Relaxed structures from a DFT study of Co substituting for Si at the Σ5 (310)[001] symmetric tilt grain boundary in fluorite CoSi2

They can include metastable forms and reference structures, such as a clean host or a free molecule. Learned potentials proposed many of the starting structures, and made any amorphous part.

A periodic cell (Co59Si115), relaxed in r2SCAN with the first 30 atoms held:
174
Lattice="10.6311 0 0 0 8.4046 0 0 0 24.8159" pbc="T T T"
Co 2.725 0.786 0.029
Si 3.656 7.072 0.006
Co 8.019 0.847 0.064
Si 0.061 6.964 0.959
Si 1.296 2.67 1.147
Si 9.299 2.707 1.142
Si 6.72 2.503 1.173
Si 3.938 2.69 1.153
Co 5.468 6.508 1.215
Co 7.831 4.404 1.833
Si 4.041 0.046 1.969
Si 6.635 0.032 1.978
Si 9.235 0.237 1.963
Si 1.421 0.259 1.953
Co 2.629 4.325 1.968
Co 8.079 4.057 22.852
Si 1.355 8.123 22.975
Si 9.35 8.109 22.986
Si 1.401 2.174 23.518
Si 9.254 2.189 23.509
Co 5.449 6.568 23.541
Si 6.733 2.352 23.583
Si 3.936 2.537 23.591
Co 0.077 6.292 23.7
Co 10.608 3.738 24.37
Si 6.377 4.64 24.621
Co 4.04 4.792 24.641
Si 8.87 5.306 24.746
Si 1.798 5.151 24.792
Si 7.248 7.15 24.793
Co 5.318 1.774 2.724
Co 10.606 1.854 2.813
Si 1.35 5.993 2.826
Si 9.262 6 2.791
Si 3.961 5.983 2.869
Si 6.694 6.023 2.999
Si 6.618 3.488 3.648
Si 9.244 3.546 3.615
Co 2.639 7.729 3.641
Si 1.335 3.519 3.662
Si 3.99 3.482 3.653
Co 8.007 7.74 3.682
Si 1.303 0.998 4.513
Si 3.998 0.989 4.493
Si 6.626 0.989 4.517
Si 9.317 1.008 4.521
Co 5.303 5.162 4.537
Co 10.6 5.203 4.484
Co 2.675 2.669 5.322
Co 7.959 2.695 5.319
Si 1.31 6.894 5.333
Si 3.982 6.874 5.33
Si 6.631 6.885 5.374
Si 9.306 6.896 5.359
Co 5.291 0.159 6.219
Si 3.974 4.34 6.194
Si 6.63 4.344 6.198
Si 9.33 4.346 6.21
Si 1.325 4.363 6.164
Co 10.619 0.186 6.259
Si 1.38 1.891 6.992
Si 9.22 1.88 6.987
Co 2.663 6.044 7.016
Co 7.965 6.015 7.023
Si 3.954 1.824 7.062
Si 6.641 1.827 7.057
Si 1.37 7.68 7.823
Si 9.21 7.684 7.833
Co 0.048 3.493 7.929
Co 5.321 3.513 7.89
Si 3.944 7.744 7.887
Si 6.601 7.688 7.896
Co 10.569 1.037 8.696
Si 3.913 5.132 8.699
Si 6.655 5.18 8.694
Si 9.341 5.246 8.68
Si 1.286 5.265 8.669
Co 2.513 1.021 8.798
Co 7.978 0.96 8.781
Si 3.939 2.687 9.466
Si 9.234 2.738 9.514
Co 10.612 7.075 9.533
Si 6.631 2.736 9.636
Co 5.241 6.795 9.623
Si 3.921 0.096 10.345
Si 6.573 0.086 10.372
Co 2.455 4.241 10.389
Co 8.089 4.414 10.364
Si 1.315 0.243 10.639
Si 9.238 0.271 10.644
Co 5.171 1.821 11.142
Si 3.822 5.962 11.129
Si 1.299 6.145 11.083
Si 9.232 6.213 11.098
Co 0.002 2.079 11.207
Si 6.655 5.922 11.181
Co 10.606 4.618 12.01
Co 6.561 3.612 12.221
Si 4.215 3.719 12.233
Si 8.802 3.21 12.298
Si 3.375 1.202 12.402
Si 6.978 1.327 12.408
Si 1.76 3.073 12.374
Co 7.921 7.623 12.441
Co 2.596 7.48 12.451
Si 10.596 1.407 13.295
Si 6.689 5.692 13.548
Co 5.17 1.85 13.623
Si 1.315 5.678 13.552
Si 9.308 5.751 13.552
Si 3.897 5.865 13.568
Co 2.778 3.998 14.255
Co 8.012 4.05 14.336
Si 1.391 8.146 14.355
Si 9.215 8.153 14.355
Si 3.996 8.335 14.384
Si 6.591 8.341 14.372
Co 5.318 6.599 15.11
Si 1.37 2.379 15.154
Si 9.279 2.374 15.181
Co 0.012 6.548 15.208
Si 6.656 2.42 15.27
Si 3.952 2.385 15.401
Co 7.979 0.674 16.032
Si 1.387 4.863 16.021
Si 9.285 4.875 16.047
Co 2.627 0.659 16.058
Si 4.012 4.905 16.057
Si 6.651 4.906 16.056
Co 0.027 3.187 16.814
Si 1.321 7.386 16.909
Si 4.009 7.409 16.901
Si 6.631 7.409 16.888
Si 9.31 7.402 16.9
Co 5.328 3.242 16.956
Si 1.331 1.517 17.741
Si 6.654 1.528 17.739
Si 9.307 1.528 17.722
Co 2.681 5.727 17.724
Co 7.964 5.737 17.733
Si 3.989 1.517 17.763
Si 1.338 4.034 18.537
Si 9.307 4.026 18.521
Si 3.989 4.059 18.621
Si 6.653 4.073 18.613
Co 5.324 8.246 18.595
Co 0.005 8.251 18.575
Co 2.656 2.356 19.422
Co 7.978 2.372 19.423
Si 1.349 6.566 19.42
Si 9.301 6.572 19.412
Si 3.987 6.571 19.46
Si 6.664 6.579 19.458
Si 1.354 0.659 20.246
Si 9.306 0.691 20.223
Co 10.617 4.861 20.202
Si 4.012 0.705 20.295
Si 6.638 0.708 20.275
Co 5.315 4.886 20.326
Si 1.281 3.153 21.061
Si 3.922 3.237 21.104
Si 6.698 3.237 21.113
Si 9.329 3.168 21.082
Co 2.672 7.433 21.171
Co 8.028 7.46 21.154
Si 1.315 5.739 21.843
Si 6.729 5.706 21.895
Si 9.336 5.72 21.908
Co -0.001 1.366 21.958
Co 5.317 1.622 22.032
Si 3.963 5.656 22.054
Si 6.66 8.316 22.749
Co 2.457 4.039 22.774
Si 4.028 8.313 22.78

A periodic cell (Co59Si115, net moment 1.4 μB), relaxed in r2SCAN with the first 30 atoms held:
174
Lattice="10.6311 0 0 0 8.4046 0 0 0 24.8159" pbc="T T T"
Co 2.725 0.786 0.029
Si 3.656 7.072 0.006
Co 8.019 0.847 0.064
Si 0.061 6.964 0.959
Si 1.296 2.67 1.147
Si 9.299 2.707 1.142
Si 6.72 2.503 1.173
Si 3.938 2.69 1.153
Co 5.468 6.508 1.215
Co 7.831 4.404 1.833
Si 4.041 0.046 1.969
Si 6.635 0.032 1.978
Si 9.235 0.237 1.963
Si 1.421 0.259 1.953
Co 2.629 4.325 1.968
Co 8.079 4.057 22.852
Si 1.355 8.123 22.975
Si 9.35 8.109 22.986
Si 1.401 2.174 23.518
Si 9.254 2.189 23.509
Co 5.449 6.568 23.541
Si 6.733 2.352 23.583
Si 3.936 2.537 23.591
Co 0.077 6.292 23.7
Co 10.608 3.738 24.37
Si 6.377 4.64 24.621
Co 4.04 4.792 24.641
Si 8.87 5.306 24.746
Si 1.798 5.151 24.792
Si 7.248 7.15 24.793
Co 5.315 1.777 2.724
Co 10.606 1.848 2.811
Si 1.356 5.992 2.82
Si 9.258 5.999 2.779
Si 3.976 5.971 2.879
Si 6.676 6.008 3.008
Si 9.236 3.527 3.618
Co 2.65 7.717 3.639
Si 1.338 3.507 3.665
Si 3.982 3.474 3.672
Si 6.614 3.484 3.659
Co 8.005 7.726 3.676
Co 10.595 5.191 4.443
Si 1.301 0.975 4.516
Si 3.996 0.98 4.493
Si 6.624 0.974 4.507
Si 9.32 0.991 4.536
Co 5.304 5.153 4.568
Co 2.655 2.642 5.343
Co 7.952 2.661 5.325
Si 1.314 6.858 5.333
Si 3.967 6.858 5.352
Si 6.646 6.872 5.38
Si 9.305 6.869 5.357
Si 1.317 4.356 6.143
Co 5.301 0.141 6.198
Co 10.626 0.111 6.23
Si 3.959 4.324 6.209
Si 6.655 4.343 6.221
Si 9.288 4.351 6.155
Si 1.318 1.809 7.025
Si 9.281 1.815 7.034
Co 2.624 6.022 7.036
Si 3.966 1.813 7.052
Si 6.641 1.821 7.057
Co 7.992 6.051 7.05
Co 0.007 3.516 7.805
Co 5.311 3.515 7.897
Si 1.3 7.674 7.935
Si 3.972 7.695 7.874
Si 6.621 7.7 7.897
Si 9.327 7.708 7.954
Co 2.607 0.953 8.748
Si 3.93 5.167 8.706
Si 6.665 5.179 8.691
Si 9.35 5.202 8.681
Co 7.959 0.97 8.775
Si 1.303 5.202 8.774
Si 1.281 2.664 9.524
Si 3.903 2.703 9.47
Si 9.309 2.683 9.476
Si 6.638 2.727 9.624
Co 5.285 6.813 9.613
Co 0.007 6.91 9.71
Co 8.09 4.368 10.346
Si 3.944 0.101 10.37
Si 6.57 0.114 10.374
Co 2.607 4.306 10.431
Si 9.261 0.268 10.528
Si 1.328 0.21 10.551
Co 5.157 1.871 11.14
Si 3.8 6.093 11.124
Si 9.065 6.252 11.094
Si 6.59 5.866 11.186
Co 10.564 2.067 11.289
Co 10.615 4.753 11.733
Si 4.262 3.809 12.214
Si 1.707 3.228 12.303
Si 8.875 3.338 12.331
Co 6.589 3.636 12.252
Si 3.359 1.318 12.393
Si 6.959 1.377 12.4
Co 2.615 7.599 12.439
Co 7.868 7.667 12.43
Co 10.597 7.92 12.463
Si 10.562 1.607 13.411
Si 1.335 5.668 13.366
Si 9.355 5.675 13.48
Co 5.152 1.898 13.618
Si 6.69 5.761 13.559
Si 3.884 5.934 13.551
Co 2.81 4.005 14.224
Si 1.466 8.197 14.348
Si 9.125 8.174 14.344
Co 7.982 4.105 14.357
Si 4 8.385 14.367
Si 6.56 8.383 14.364
Co 0.025 6.596 15.055
Co 5.299 6.647 15.117
Si 1.401 2.433 15.192
Si 9.224 2.439 15.234
Si 6.636 2.464 15.265
Si 3.964 2.424 15.407
Si 1.384 4.918 15.943
Co 7.957 0.706 16.024
Si 4.009 4.941 16.042
Si 9.299 4.938 16.023
Co 2.636 0.699 16.059
Si 6.641 4.958 16.064
Co 0.027 3.249 16.81
Si 9.326 7.432 16.841
Si 1.31 7.41 16.852
Si 4.002 7.446 16.901
Si 6.624 7.442 16.886
Co 5.327 3.283 16.965
Si 1.32 1.557 17.727
Si 6.647 1.563 17.743
Si 9.311 1.562 17.706
Co 2.657 5.759 17.693
Co 7.984 5.786 17.72
Si 3.994 1.551 17.767
Si 1.336 4.066 18.531
Si 9.306 4.064 18.517
Co 0.006 8.267 18.532
Si 3.976 4.096 18.614
Si 6.665 4.112 18.606
Co 5.322 8.273 18.594
Co 2.65 2.379 19.415
Co 7.985 2.397 19.413
Si 1.343 6.589 19.409
Si 3.979 6.591 19.442
Si 9.311 6.598 19.41
Si 6.668 6.604 19.451
Si 1.346 0.674 20.227
Si 9.312 0.705 20.203
Co 10.618 4.881 20.205
Si 4.007 0.725 20.293
Si 6.643 0.729 20.273
Co 5.314 4.91 20.32
Si 1.277 3.164 21.059
Si 9.333 3.18 21.08
Si 3.925 3.252 21.1
Si 6.694 3.252 21.107
Co 8.034 7.477 21.15
Co 2.668 7.447 21.162
Si 1.32 5.749 21.84
Si 6.736 5.719 21.891
Si 9.332 5.729 21.907
Co -0.001 1.366 21.953
Co 5.316 1.632 22.03
Si 3.957 5.669 22.05
Si 6.658 8.32 22.747
Co 2.457 4.043 22.772
Si 4.029 8.317 22.776

A periodic cell (Co59Si115), relaxed in r2SCAN with the first 30 atoms held:
174
Lattice="10.6311 0 0 0 8.4046 0 0 0 24.8159" pbc="T T T"
Co 2.725 0.786 0.029
Si 3.656 7.072 0.006
Co 8.019 0.847 0.064
Si 0.061 6.964 0.959
Si 1.296 2.67 1.147
Si 9.299 2.707 1.142
Si 6.72 2.503 1.173
Si 3.938 2.69 1.153
Co 5.468 6.508 1.215
Co 7.831 4.404 1.833
Si 4.041 0.046 1.969
Si 6.635 0.032 1.978
Si 9.235 0.237 1.963
Si 1.421 0.259 1.953
Co 2.629 4.325 1.968
Co 8.079 4.057 22.852
Si 1.355 8.123 22.975
Si 9.35 8.109 22.986
Si 1.401 2.174 23.518
Si 9.254 2.189 23.509
Co 5.449 6.568 23.541
Si 6.733 2.352 23.583
Si 3.936 2.537 23.591
Co 0.077 6.292 23.7
Co 10.608 3.738 24.37
Si 6.377 4.64 24.621
Co 4.04 4.792 24.641
Si 8.87 5.306 24.746
Si 1.798 5.151 24.792
Si 7.248 7.15 24.793
Co 5.315 1.776 2.722
Co 10.607 1.851 2.806
Si 1.362 5.997 2.815
Si 9.257 6.002 2.777
Si 3.974 5.971 2.877
Si 6.68 6.01 3.005
Si 9.237 3.531 3.612
Co 2.655 7.72 3.637
Si 1.343 3.506 3.664
Si 3.985 3.474 3.67
Si 6.613 3.483 3.654
Co 8.002 7.729 3.672
Co 10.602 5.196 4.436
Si 1.312 0.985 4.5
Si 4.001 0.979 4.496
Si 6.622 0.974 4.511
Si 9.316 0.999 4.521
Co 5.304 5.152 4.56
Co 2.668 2.643 5.348
Co 7.95 2.663 5.316
Si 1.322 6.865 5.327
Si 9.309 6.878 5.346
Si 3.976 6.864 5.352
Si 6.635 6.879 5.371
Si 1.328 4.361 6.127
Si 9.28 4.358 6.133
Co 0.002 0.134 6.2
Co 5.301 0.145 6.21
Si 3.976 4.323 6.212
Si 6.652 4.339 6.213
Si 1.338 1.805 7.021
Si 9.273 1.822 7.024
Co 2.643 6.028 7.032
Co 7.981 6.051 7.021
Si 3.971 1.809 7.062
Si 6.654 1.82 7.059
Co 10.626 3.522 7.785
Co 5.336 3.521 7.914
Si 1.326 7.713 7.871
Si 3.981 7.698 7.913
Si 6.623 7.697 7.904
Si 9.294 7.73 7.884
Si 9.341 5.224 8.648
Si 1.301 5.205 8.676
Si 3.924 5.157 8.706
Si 6.709 5.169 8.693
Co 2.614 0.952 8.787
Co 7.969 0.973 8.786
Si 1.264 2.691 9.449
Si 3.969 2.706 9.452
Si 9.317 2.676 9.486
Co 5.296 6.759 9.619
Co -0.001 6.942 9.615
Si 6.67 2.746 9.674
Si 6.581 0.081 10.369
Co 2.542 4.299 10.441
Co 8.144 4.391 10.36
Si 3.979 0.04 10.495
Si 1.254 0.222 10.585
Si 9.286 0.306 10.576
Co 5.207 1.81 11.112
Si 1.495 6.224 11.098
Si 9.106 6.295 11.115
Co 2.694 1.867 11.164
Si 6.651 5.872 11.195
Si 3.957 5.954 11.198
Co 0.017 2.13 11.315
Co 10.612 4.794 11.822
Co 6.588 3.606 12.245
Si 8.866 3.293 12.334
Si 4.128 3.572 12.269
Si 6.977 1.353 12.399
Co 2.711 7.56 12.439
Co 7.869 7.659 12.434
Si 1.577 3.329 12.529
Si 10.589 1.416 13.377
Si 1.314 5.744 13.525
Si 9.328 5.751 13.531
Co 5.147 1.797 13.606
Si 6.675 5.714 13.57
Si 3.92 5.875 13.595
Co 2.748 4.038 14.285
Si 1.438 8.192 14.33
Si 9.171 8.171 14.347
Si 3.98 8.368 14.321
Co 8.014 4.075 14.353
Si 6.542 8.349 14.363
Si 1.356 2.414 15.19
Si 6.605 2.447 15.215
Si 9.26 2.415 15.227
Co 0.017 6.584 15.177
Co 5.311 6.604 15.151
Si 3.955 2.414 15.378
Co 7.94 0.706 16.019
Si 1.364 4.9 16.034
Si 9.293 4.913 16.048
Co 2.628 0.699 16.057
Si 4.003 4.923 16.078
Si 6.656 4.925 16.068
Co 0.016 3.219 16.85
Co 5.325 3.26 16.95
Si 1.32 7.416 16.888
Si 4 7.443 16.884
Si 6.622 7.431 16.893
Si 9.303 7.436 16.876
Si 1.326 1.543 17.74
Si 9.29 1.546 17.713
Si 6.642 1.553 17.738
Co 2.67 5.759 17.731
Co 7.971 5.77 17.738
Si 3.99 1.541 17.756
Si 1.34 4.06 18.548
Si 9.293 4.051 18.532
Si 3.986 4.08 18.615
Si 6.652 4.093 18.606
Co 5.319 8.266 18.6
Co 10.63 8.271 18.558
Co 2.657 2.372 19.421
Co 7.972 2.387 19.424
Si 1.337 6.588 19.421
Si 9.306 6.592 19.416
Si 3.986 6.589 19.458
Si 6.66 6.597 19.459
Si 1.349 0.673 20.238
Si 9.303 0.705 20.215
Co 10.613 4.877 20.212
Si 4.008 0.72 20.296
Si 6.637 0.72 20.276
Co 5.313 4.901 20.325
Si 1.278 3.162 21.06
Si 3.924 3.248 21.105
Si 6.693 3.248 21.113
Si 9.329 3.175 21.083
Co 2.667 7.446 21.168
Co 8.03 7.473 21.155
Si 1.319 5.746 21.844
Si 6.733 5.714 21.894
Si 9.33 5.729 21.912
Co 10.629 1.367 21.956
Co 5.315 1.629 22.032
Si 3.958 5.667 22.051
Si 6.657 8.32 22.75
Co 2.456 4.041 22.773
Si 4.028 8.317 22.779

A slab (Co59Si115, net moment 1.5 μB), relaxed in r2SCAN with the first 30 atoms held:
174
Lattice="10.6311 0 0 0 8.4046 0 0 0 37.41" pbc="T T F"
Co 8.067 4.074 16.045
Si 1.344 8.139 16.164
Si 9.346 8.125 16.172
Si 1.404 2.187 16.713
Si 9.239 2.201 16.705
Co 5.44 6.574 16.734
Si 6.723 2.365 16.77
Si 3.931 2.54 16.78
Co 0.066 6.302 16.896
Co 10.599 3.744 17.556
Si 6.369 4.648 17.812
Co 4.032 4.795 17.834
Si 8.862 5.316 17.937
Co 2.718 0.79 18.036
Si 1.79 5.16 17.973
Si 3.649 7.077 18.015
Si 7.239 7.159 17.986
Co 8.003 0.861 18.071
Si 0.05 6.97 18.975
Si 9.291 2.719 19.149
Si 6.713 2.516 19.182
Si 1.285 2.681 19.154
Si 3.923 2.696 19.159
Co 5.461 6.512 19.225
Co 7.825 4.416 19.842
Si 6.624 0.042 19.986
Si 4.031 0.055 19.976
Si 9.226 0.244 19.969
Si 1.411 0.268 19.961
Co 2.617 4.339 19.97
Co 5.295 1.637 6.843
Si 1.228 5.735 6.814
Si 9.415 5.745 6.759
Si 4.298 5.486 6.864
Si 1.552 8.047 7.431
Si 9.074 8.052 7.395
Co 2.693 4.193 7.505
Co 7.908 4.245 7.545
Si 6.646 0.027 7.638
Si 4.01 8.37 7.608
Si 1.439 2.563 8.276
Si 9.15 2.615 8.304
Co 5.368 6.686 8.309
Co 10.615 0.921 8.43
Si 3.943 2.464 8.42
Si 6.661 2.483 8.409
Co 10.62 6.711 8.568
Co 2.535 0.718 9.236
Co 8.119 0.759 9.244
Si 1.342 4.95 9.245
Si 9.274 4.976 9.241
Si 3.997 4.953 9.266
Si 6.615 4.972 9.261
Co 10.62 3.177 9.984
Si 3.994 7.462 10.048
Co 5.301 3.255 10.11
Si 6.684 7.485 10.067
Si 1.334 7.455 10.195
Si 9.295 7.471 10.205
Si 3.959 1.56 10.893
Si 6.669 1.578 10.897
Co 2.687 5.772 10.93
Co 7.952 5.772 10.947
Si 1.304 1.557 10.969
Si 9.334 1.56 11
Si 1.331 4.061 11.72
Si 9.293 4.058 11.713
Co 5.319 8.296 11.727
Si 3.983 4.081 11.796
Si 6.63 4.096 11.784
Co 0.011 8.275 11.902
Co 2.662 2.385 12.602
Co 7.957 2.409 12.616
Si 9.286 6.588 12.647
Si 1.364 6.58 12.654
Si 3.994 6.615 12.658
Si 6.643 6.618 12.652
Co 10.615 4.875 13.385
Si 1.393 0.695 13.495
Si 4.015 0.726 13.464
Si 6.62 0.732 13.455
Si 9.259 0.73 13.476
Co 5.304 4.916 13.502
Si 1.28 3.177 14.25
Si 9.319 3.201 14.278
Si 3.928 3.257 14.289
Si 6.677 3.264 14.302
Co 2.689 7.452 14.38
Co 7.997 7.478 14.353
Si 1.316 5.751 15.049
Si 6.718 5.717 15.086
Si 9.326 5.738 15.102
Co 10.625 1.404 15.159
Co 5.31 1.637 15.219
Si 3.956 5.667 15.246
Si 6.644 8.334 15.949
Co 2.46 4.046 15.961
Si 4.028 8.336 15.986
Co 5.304 1.787 20.725
Co 10.595 1.866 20.807
Si 1.343 6.004 20.832
Si 9.252 6.011 20.798
Si 3.96 5.981 20.881
Si 6.673 6.018 21.014
Si 9.229 3.546 21.624
Co 2.646 7.727 21.644
Si 1.321 3.53 21.664
Si 3.978 3.489 21.665
Si 6.601 3.497 21.659
Co 7.99 7.737 21.681
Si 1.309 1.005 22.491
Si 3.985 0.997 22.503
Si 6.614 0.993 22.511
Si 9.291 1.024 22.508
Co 10.588 5.202 22.469
Co 5.29 5.163 22.565
Co 2.651 2.676 23.328
Co 7.937 2.689 23.323
Si 1.319 6.87 23.339
Si 3.961 6.873 23.354
Si 6.624 6.886 23.379
Si 9.28 6.877 23.367
Co 5.294 0.154 24.202
Co 10.617 0.159 24.159
Si 3.959 4.335 24.22
Si 6.621 4.341 24.231
Si 1.303 4.363 24.171
Si 9.282 4.356 24.18
Si 1.31 1.843 24.99
Si 9.273 1.843 25.01
Si 3.982 1.857 25.027
Si 6.615 1.854 25.036
Co 7.934 6.031 25.048
Co 2.648 6.024 25.055
Si 1.357 7.763 25.808
Si 9.239 7.757 25.817
Co 5.295 3.548 25.937
Co 10.623 3.507 25.879
Si 3.974 7.719 25.892
Si 6.587 7.698 25.916
Co 2.644 1.032 26.689
Co 7.926 0.999 26.707
Si 1.308 5.204 26.723
Si 9.295 5.204 26.677
Si 3.903 5.182 26.777
Si 6.671 5.193 26.771
Co 10.626 6.971 27.404
Si 9.303 2.638 27.535
Si 1.286 2.66 27.563
Si 3.955 2.694 27.564
Si 6.651 2.716 27.611
Co 5.243 6.834 27.667
Si 1.266 0.211 28.345
Si 6.638 0.118 28.397
Si 3.932 0.202 28.386
Si 9.24 0.172 28.419
Co 8.121 4.362 28.449
Co 2.523 4.349 28.566
Si 9.394 6.151 29.03
Si 1.23 6.143 29.167
Co 5.306 1.801 29.27
Co 10.579 1.845 29.3
Si 6.544 5.895 29.252
Si 3.79 6.162 29.255
Si 4.199 3.627 29.944
Co 10.582 4.326 30.048
Co 2.517 7.828 30.049
Si 8.76 2.902 30.142
Co 7.923 7.54 30.076
Si 1.772 2.871 30.152
Co 6.561 3.641 30.224
Si 6.992 1.157 30.643
Si 3.638 1.241 30.692
Si 8.255 5.232 30.916

A slab (Co59Si115, net moment 0.9 μB), relaxed in r2SCAN with the first 30 atoms held:
174
Lattice="10.6311 0 0 0 8.4046 0 0 0 37.41" pbc="T T F"
Co 8.067 4.074 16.045
Si 1.344 8.139 16.164
Si 9.346 8.125 16.172
Si 1.404 2.187 16.713
Si 9.239 2.201 16.705
Co 5.44 6.574 16.734
Si 6.723 2.365 16.77
Si 3.931 2.54 16.78
Co 0.066 6.302 16.896
Co 10.599 3.744 17.556
Si 6.369 4.648 17.812
Co 4.032 4.795 17.834
Si 8.862 5.316 17.937
Co 2.718 0.79 18.036
Si 1.79 5.16 17.973
Si 3.649 7.077 18.015
Si 7.239 7.159 17.986
Co 8.003 0.861 18.071
Si 0.05 6.97 18.975
Si 9.291 2.719 19.149
Si 6.713 2.516 19.182
Si 1.285 2.681 19.154
Si 3.923 2.696 19.159
Co 5.461 6.512 19.225
Co 7.825 4.416 19.842
Si 6.624 0.042 19.986
Si 4.031 0.055 19.976
Si 9.226 0.244 19.969
Si 1.411 0.268 19.961
Co 2.617 4.339 19.97
Si 0.199 1.545 6.801
Si 1.36 5.665 6.773
Co 5.301 1.881 6.943
Si 9.535 5.375 6.853
Si 5.403 4.386 7.038
Si 1.427 8.033 7.43
Co 7.737 4.16 7.559
Co 3.088 4.297 7.566
Si 4.024 8.392 7.591
Si 6.482 0.021 7.653
Si 9.182 2.469 8.282
Si 1.565 2.676 8.286
Co 5.288 6.536 8.265
Co 10.608 6.575 8.461
Si 3.978 2.425 8.564
Si 6.684 2.408 8.558
Co 0.019 0.711 9.216
Co 2.573 0.724 9.2
Co 8.018 0.687 9.205
Si 1.4 4.955 9.22
Si 9.231 4.906 9.258
Si 4.05 4.946 9.412
Si 6.628 4.927 9.356
Co 0.023 3.207 9.952
Si 3.995 7.445 10.04
Si 6.624 7.409 10.034
Si 1.386 7.387 10.123
Si 9.242 7.371 10.077
Co 5.329 3.214 10.219
Si 6.682 1.504 10.941
Si 9.278 1.608 10.945
Si 3.971 1.515 10.95
Si 1.363 1.605 10.954
Co 7.944 5.745 10.973
Co 2.682 5.764 10.965
Si 1.326 4.067 11.731
Si 9.315 4.05 11.712
Co 0.005 8.31 11.691
Co 5.318 8.253 11.742
Si 3.984 4.091 11.862
Si 6.638 4.091 11.859
Co 2.66 2.38 12.613
Co 7.971 2.396 12.616
Si 1.332 6.616 12.628
Si 9.305 6.622 12.604
Si 3.982 6.6 12.681
Si 6.652 6.605 12.67
Si 1.334 0.684 13.427
Si 9.318 0.71 13.403
Co 10.61 4.895 13.384
Si 4.013 0.717 13.476
Si 6.627 0.721 13.461
Co 5.306 4.923 13.554
Si 1.273 3.178 14.25
Si 9.324 3.195 14.278
Si 3.919 3.256 14.311
Si 6.688 3.255 14.318
Co 8.032 7.491 14.342
Co 2.651 7.465 14.366
Si 1.308 5.754 15.043
Co 10.623 1.39 15.145
Si 6.749 5.737 15.099
Si 9.328 5.737 15.099
Co 5.311 1.63 15.217
Si 3.931 5.681 15.259
Si 6.653 8.327 15.943
Co 2.449 4.046 15.964
Si 4.016 8.33 15.978
Co 5.305 1.787 20.726
Co 10.595 1.866 20.807
Si 1.344 6.004 20.831
Si 9.252 6.011 20.798
Si 3.96 5.981 20.881
Si 6.673 6.019 21.014
Si 9.229 3.546 21.624
Co 2.646 7.728 21.643
Si 1.321 3.53 21.664
Si 3.979 3.489 21.664
Si 6.601 3.497 21.658
Co 7.99 7.738 21.681
Si 1.31 1.005 22.491
Si 3.985 0.998 22.503
Si 6.614 0.993 22.511
Si 9.291 1.024 22.508
Co 10.588 5.203 22.468
Co 5.291 5.164 22.564
Co 2.651 2.677 23.328
Co 7.938 2.69 23.322
Si 1.319 6.87 23.339
Si 3.961 6.874 23.354
Si 6.624 6.886 23.379
Si 9.281 6.878 23.367
Co 5.294 0.155 24.202
Co 10.617 0.16 24.159
Si 3.96 4.335 24.22
Si 6.621 4.342 24.231
Si 1.303 4.363 24.171
Si 9.282 4.357 24.179
Si 1.31 1.843 24.99
Si 9.273 1.843 25.01
Si 3.982 1.857 25.026
Si 6.615 1.855 25.036
Co 7.934 6.032 25.048
Co 2.648 6.025 25.054
Si 1.358 7.763 25.808
Si 9.239 7.758 25.817
Co 5.295 3.548 25.936
Co 10.622 3.508 25.879
Si 3.974 7.72 25.892
Si 6.587 7.699 25.916
Co 2.644 1.032 26.689
Co 7.926 1 26.708
Si 1.308 5.205 26.722
Si 9.295 5.205 26.677
Si 3.904 5.183 26.775
Si 6.671 5.194 26.771
Co 10.626 6.972 27.405
Si 9.303 2.639 27.535
Si 1.286 2.661 27.563
Si 3.956 2.695 27.563
Si 6.65 2.716 27.612
Co 5.243 6.834 27.667
Si 1.266 0.211 28.346
Si 6.637 0.119 28.397
Si 3.932 0.202 28.386
Si 9.239 0.173 28.42
Co 8.121 4.363 28.449
Co 2.525 4.351 28.563
Si 9.394 6.152 29.03
Si 1.229 6.142 29.167
Co 5.304 1.801 29.271
Co 10.579 1.847 29.3
Si 6.542 5.894 29.251
Si 3.791 6.162 29.254
Si 4.199 3.629 29.943
Co 2.517 7.826 30.05
Si 8.758 2.903 30.141
Co 10.579 4.328 30.051
Co 7.922 7.54 30.076
Si 1.771 2.877 30.152
Co 6.56 3.639 30.223
Si 6.991 1.158 30.643
Si 3.633 1.243 30.691
Si 8.253 5.233 30.915
